Relaxed crystal structures

LuZn2 (Imma), relaxed in r2SCAN+rVV10:
{"group": "Imma", "cell": {"a": 4.348, "b": 6.771, "c": 7.43}, "sites": [["Lu", "4e", 0, 0.25, 0.0274], ["Zn", "8h", 0, 0.0395, 0.6661]]}

LuCd2 (P6/mmm), relaxed in r2SCAN+rVV10:
{"group": "P6/mmm", "cell": {"a": 4.847, "c": 3.335}, "sites": [["Lu", "1a", 0, 0, 0], ["Cd", "2d", "1/3", "2/3", 0.5]]}

LuCuAl (P-62m), relaxed in r2SCAN+rVV10:
{"group": "P-62m", "cell": {"a": 6.833, "c": 3.937}, "sites": [["Lu", "3g", 0.5846, 0, 0.5], ["Al", "3f", 0.2382, 0, 0], ["Cu", "2c", "1/3", "2/3", 0], ["Cu", "1b", 0, 0, 0.5]]}

LuGaH (Cmcm), relaxed in r2SCAN+rVV10:
{"group": "Cmcm", "cell": {"a": 3.769, "b": 11.427, "c": 3.991}, "sites": [["Lu", "4c", 0, 0.1581, 0.25], ["Ga", "4c", 0, 0.44, 0.25], ["H", "4c", 0, 0.754, 0.25]]}

Lu4NH4 (P-3m1), relaxed in r2SCAN+rVV10:
{"group": "P-3m1", "cell": {"a": 3.446, "c": 11.305}, "sites": [["N", "1a", 0, 0, 0], ["Lu", "2d", "1/3", "2/3", 0.117], ["Lu", "2d", "2/3", "1/3", 0.3694], ["H", "2d", "1/3", "2/3", 0.3106], ["H", "2d", "2/3", "1/3", 0.1845]]}

Lu4NH4 (R-3m), relaxed in r2SCAN+rVV10:
{"group": "R-3m", "cell": {"a": 3.448, "c": 34.194}, "sites": [["N", "3a", 0, 0, 0], ["Lu", "6c", 0, 0, 0.3718], ["Lu", "6c", 0, 0, 0.2099], ["H", "6c", 0, 0, 0.4346], ["H", "6c", 0, 0, 0.2718]]}

Lu4NH4 (P-3m1), relaxed in PBE:
{"group": "P-3m1", "cell": {"a": 3.476, "c": 11.4}, "sites": [["N", "1a", 0, 0, 0], ["Lu", "2d", "1/3", "2/3", 0.1164], ["Lu", "2d", "2/3", "1/3", 0.3703], ["H", "2d", "1/3", "2/3", 0.3106], ["H", "2d", "2/3", "1/3", 0.1852]]}

Lu2Sc2NH4 (P-3m1), relaxed in PBE:
{"group": "P-3m1", "cell": {"a": 3.41, "c": 11.065}, "sites": [["N", "1a", 0, 0, 0], ["Lu", "2d", "1/3", "2/3", 0.1211], ["Sc", "2d", "2/3", "1/3", 0.3738], ["H", "2d", "1/3", "2/3", 0.3222], ["H", "2d", "2/3", "1/3", 0.1936]]}

Lu4NH4 (P3m1), relaxed in r2SCAN+rVV10:
{"group": "P3m1", "cell": {"a": 3.452, "c": 11.282}, "sites": [["Lu", "1a", 0, 0, 0], ["Lu", "1b", "1/3", "2/3", 0.2287], ["Lu", "1a", 0, 0, 0.4839], ["Lu", "1c", "2/3", "1/3", 0.7339], ["N", "1c", "2/3", "1/3", 0.1028], ["H", "1b", "1/3", "2/3", 0.4166], ["H", "1a", 0, 0, 0.2932], ["H", "1a", 0, 0, 0.6761], ["H", "1c", "2/3", "1/3", 0.547]]}

LuHg2 (P6/mmm), relaxed in r2SCAN+rVV10:
{"group": "P6/mmm", "cell": {"a": 4.827, "c": 3.315}, "sites": [["Lu", "1a", 0, 0, 0], ["Hg", "2d", "1/3", "2/3", 0.5]]}

LuMgCd (P-6m2), relaxed in r2SCAN+rVV10:
{"group": "P-6m2", "cell": {"a": 4.928, "c": 3.337}, "sites": [["Lu", "1a", 0, 0, 0], ["Mg", "1d", "1/3", "2/3", 0.5], ["Cd", "1f", "2/3", "1/3", 0.5]]}

Lu2MgCd3 (Pmm2), relaxed in r2SCAN+rVV10:
{"group": "Pmm2", "cell": {"a": 3.34, "b": 4.878, "c": 8.457}, "sites": [["Lu", "1a", 0, 0, 0], ["Lu", "1b", 0, 0.5, 0.5167], ["Mg", "1c", 0.5, 0, 0.3391], ["Cd", "1c", 0.5, 0, 0.6703], ["Cd", "1d", 0.5, 0.5, 0.8449], ["Cd", "1d", 0.5, 0.5, 0.1801]]}
